Relaxed structures: In0.25Ga0.75As/In0.625Al0.375P on In0.25Ga0.75As(001)

Each layer is strained to the substrate's lattice, and an alloy is one quasirandom cell.

Bulk In0.625Al0.375P, strained in its (001) plane (In0.625Al0.375P), relaxed in r2SCAN+rVV10:
{"group": "Pm", "cell": {"a": 8.146, "b": 8.146, "c": 11.355, "beta": 90.0}, "sites": [["Al", "1a", 0.5035, 0, 0.5673], ["Al", "1a", 0.504, 0, 0.0576], ["Al", "1a", 0.9959, 0, 0.5665], ["Al", "1b", 0.5039, 0.5, 0.5681], ["Al", "2c", 0.7459, 0.246, 0.808], ["In", "1a", 0.9962, 0, 0.0574], ["In", "1b", 0.504, 0.5, 0.0577], ["In", "1b", 0.9948, 0.5, 0.5674], ["In", "1b", 0.9962, 0.5, 0.0575], ["In", "2c", 0.2544, 0.2454, 0.808], ["In", "2c", 0.2548, 0.2455, 0.3169], ["In", "2c", 0.7457, 0.2454, 0.3179], ["P", "1a", 0.2497, 0, 0.6719], ["P", "1a", 0.2635, 0, 0.1771], ["P", "1a", 0.7363, 0, 0.1818], ["P", "1a", 0.7495, 0, 0.6872], ["P", "1b", 0.25, 0.5, 0.1873], ["P", "1b", 0.2629, 0.5, 0.682], ["P", "1b", 0.7356, 0.5, 0.6972], ["P", "1b", 0.7502, 0.5, 0.1922], ["P", "2c", 0.5014, 0.25, 0.4559], ["P", "2c", 0.5128, 0.2364, 0.9349], ["P", "2c", 0.9878, 0.25, 0.9246], ["P", "2c", 0.9992, 0.2363, 0.4458]]}

A superlattice of the two layers (7 Al, 24 As, 17 Ga, 24 In and 24 P atoms), relaxed in r2SCAN:
96
Lattice="8.1459 0 0 0 8.1459 0 0 0 34.3193" pbc="T T T"
In 8.109 0.001 0.738
Ga 4.11 0 0.787
Ga 4.102 4.072 0.8
Ga 8.112 4.071 0.765
As 2.121 0.003 2.149
As 2.025 4.071 2.083
As 6.114 4.064 2.242
As 6.03 0.009 2.31
In 2.044 2.056 3.692
Ga 6.094 2.051 3.692
In 2.044 6.091 3.684
Ga 6.095 6.095 3.651
As 8.03 6.11 5.133
As 4.163 2.044 5.189
As 8.05 2.034 5.171
As 4.184 6.099 5.15
Ga 4.123 4.089 6.528
Ga 8.089 4.09 6.527
Ga 4.125 8.125 6.533
Ga 8.092 8.126 6.531
As 2.044 4.16 7.823
As 2.036 8.054 7.844
As 6.109 -0.001 7.98
As 6.095 4.073 7.959
In 2.056 2.045 9.334
Ga 6.096 2.049 9.339
Ga 2.055 6.093 9.316
Ga 6.099 6.096 9.333
As 8.138 6.031 10.676
As 4.092 6.112 10.745
As 4.184 2.029 10.836
As 8.04 2.119 10.769
Ga 4.124 4.092 12.162
Ga 8.088 4.098 12.167
Ga 4.136 8.123 12.184
In 8.09 8.122 12.219
As 2.035 4.077 13.431
As 6.1 4.098 13.648
As 2.154 8.144 13.56
As 5.995 8.128 13.774
In 2.075 2.079 15.072
Ga 6.064 2.075 15.089
In 2.076 6.069 15.081
Ga 6.062 6.076 15.122
As 8.055 2.037 16.493
As 8.06 6.111 16.507
As 4.16 2.154 16.618
As 4.154 5.994 16.634
In 4.096 0.003 18.098
In 8.12 0.003 18.101
Al 4.099 4.07 18.114
In 8.121 4.071 18.098
P 2.145 4.071 19.457
P 6 4.072 19.497
P 2.036 0.003 19.573
P 6.108 0.002 19.612
In 2.077 2.072 21.033
In 6.073 2.073 21.033
In 2.077 6.075 21.029
In 6.073 6.074 21.031
P 8.137 2.15 22.476
P 8.137 5.997 22.474
P 4.088 2.038 22.594
P 4.087 6.109 22.592
Al 4.106 0 23.85
In 8.102 0 23.839
Al 4.103 4.074 23.843
Al 8.111 4.074 23.834
P 2.034 4.073 25.013
P 2.141 0 25.126
P 6.106 4.073 25.191
P 5.993 0 25.302
In 2.073 2.073 26.544
Al 6.078 2.068 26.544
In 2.073 6.073 26.544
Al 6.078 6.079 26.544
P 8.048 2.035 27.856
P 8.048 6.111 27.856
P 4.178 2.145 27.97
P 4.178 6.001 27.97
Al 4.106 4.073 29.343
In 8.116 4.074 29.349
In 4.105 0 29.354
In 8.116 0 29.354
P 2.152 4.073 30.689
P 5.994 4.073 30.741
P 2.039 0 30.82
P 6.111 0.001 30.872
In 2.082 2.08 32.27
In 6.073 2.081 32.279
In 2.082 6.066 32.27
In 6.073 6.065 32.276
P 8.141 2.157 33.708
P 8.139 5.987 33.711
P 4.089 2.042 33.838
P 4.091 6.105 33.842
